Relaxed structures: GaSb/In0.25Ga0.75Sb on GaSb(110)

Each layer is strained to the substrate's lattice, and an alloy is one quasirandom cell.

A superlattice of the two layers (Ga56In8Sb64), relaxed in r2SCAN:
128
Lattice="8.6394 0 0 0 12.218 0 0 0 35.0554" pbc="T T T"
Ga 4.319 0.025 1.034
Ga 0.003 6.119 1.036
Ga 4.316 6.119 1.049
Sb 6.481 10.719 1.041
Ga 0.001 0.026 1.066
Sb 2.161 4.585 1.054
Sb 6.479 4.598 1.074
Sb 2.159 10.718 1.076
Sb 4.322 1.545 3.206
Sb 0 1.55 3.223
Ga 2.162 3.073 3.221
Ga 6.48 3.075 3.229
Sb 0.003 7.652 3.201
Sb 4.32 7.654 3.208
Ga 2.161 9.182 3.223
Ga 6.481 9.182 3.2
Ga 0 0.017 5.374
Ga 4.322 0.018 5.371
Sb 2.162 4.604 5.376
Sb 6.48 4.605 5.381
Ga 0.001 6.132 5.371
Ga 4.321 6.132 5.372
Sb 2.161 10.709 5.38
Sb 6.481 10.704 5.37
Sb 0.001 1.549 7.528
Sb 4.323 1.544 7.538
Ga 2.163 3.076 7.536
Ga 6.481 3.076 7.536
Sb 0.002 7.654 7.539
Sb 4.322 7.655 7.535
Ga 2.163 9.181 7.537
Ga 6.481 9.182 7.538
Ga 0.001 0.017 9.68
Ga 4.322 0.016 9.704
Sb 2.163 4.602 9.698
Sb 6.481 4.603 9.693
Ga 0.002 6.131 9.707
Ga 4.322 6.133 9.7
Sb 2.16 10.711 9.691
Sb 6.483 10.706 9.703
Sb 0.001 1.536 11.837
Ga 2.161 3.062 11.848
Ga 6.483 3.064 11.84
Sb 4.323 1.538 11.871
Sb 0.004 7.655 11.877
Sb 4.321 7.67 11.855
Ga 2.159 9.19 11.852
Ga 6.486 9.19 11.878
Ga 0.003 0.022 14.003
Ga 4.321 0.021 14.048
Sb 2.17 4.592 14.002
Sb 6.474 4.604 13.982
Ga 0.005 6.116 14.039
Ga 4.319 6.117 13.992
Sb 2.161 10.711 14.013
Sb 6.482 10.712 14.052
Sb 8.636 1.615 16.109
Ga 6.461 3.091 16.136
Ga 2.18 9.136 16.134
Sb 4.331 1.532 16.231
Ga 2.183 3.089 16.175
Sb 0.002 7.646 16.204
Sb 4.322 7.61 16.167
Ga 6.463 9.137 16.187
Sb 2.159 4.64 18.32
Sb 6.482 4.608 18.29
Sb 2.246 10.633 18.282
Ga 4.335 6.131 18.369
Ga 8.624 6.137 18.382
Sb 6.398 10.54 18.422
Ga 4.348 12.174 18.375
In 8.614 12.197 18.363
Sb 4.319 1.323 20.637
In 2.185 3.078 20.638
In 6.455 3.076 20.632
Sb 4.393 7.507 20.65
Sb 8.555 7.532 20.646
In 2.168 9.154 20.642
Sb 0.001 1.406 20.738
Ga 6.458 9.12 20.672
Sb 2.172 4.645 22.942
Sb 6.465 4.626 22.949
Ga 4.329 6.13 22.903
Ga 8.626 6.128 22.905
Sb 6.474 10.634 22.882
Ga 4.335 12.187 22.909
Ga 8.617 12.186 22.929
Sb 2.157 10.713 22.962
Sb 8.626 1.601 25.004
Sb 4.335 1.519 25.074
Ga 2.181 3.073 25.061
Ga 6.459 3.076 25.061
Sb 4.319 7.628 25.067
Sb 8.637 7.652 25.074
Ga 2.173 9.136 25.063
Ga 6.463 9.136 25.067
Sb 2.157 4.622 27.208
Sb 6.48 4.601 27.201
Ga 4.33 6.118 27.249
Ga 8.625 6.126 27.241
Sb 2.24 10.637 27.202
Ga 4.342 12.178 27.237
Sb 6.398 10.554 27.289
In 8.615 12.211 27.278
Sb 4.319 1.331 29.498
In 2.186 3.089 29.543
Sb 4.393 7.489 29.534
Sb 8.553 7.525 29.504
In 2.169 9.142 29.549
Ga 6.454 9.11 29.524
In 6.452 3.088 29.551
Sb 0.001 1.421 29.656
Sb 6.474 10.626 31.728
Sb 2.164 4.657 31.847
Ga 4.333 6.142 31.811
Ga 8.623 6.141 31.773
Ga 4.338 12.184 31.76
Ga 8.613 12.18 31.83
Sb 6.472 4.626 31.877
Sb 2.158 10.714 31.857
Sb 4.327 1.534 33.907
Ga 2.158 3.056 33.948
Sb 0 7.663 33.939
Ga 6.481 9.18 33.942
Sb 8.629 1.533 33.956
Ga 6.478 3.06 33.987
Sb 4.32 7.672 33.961
Ga 2.158 9.181 33.99
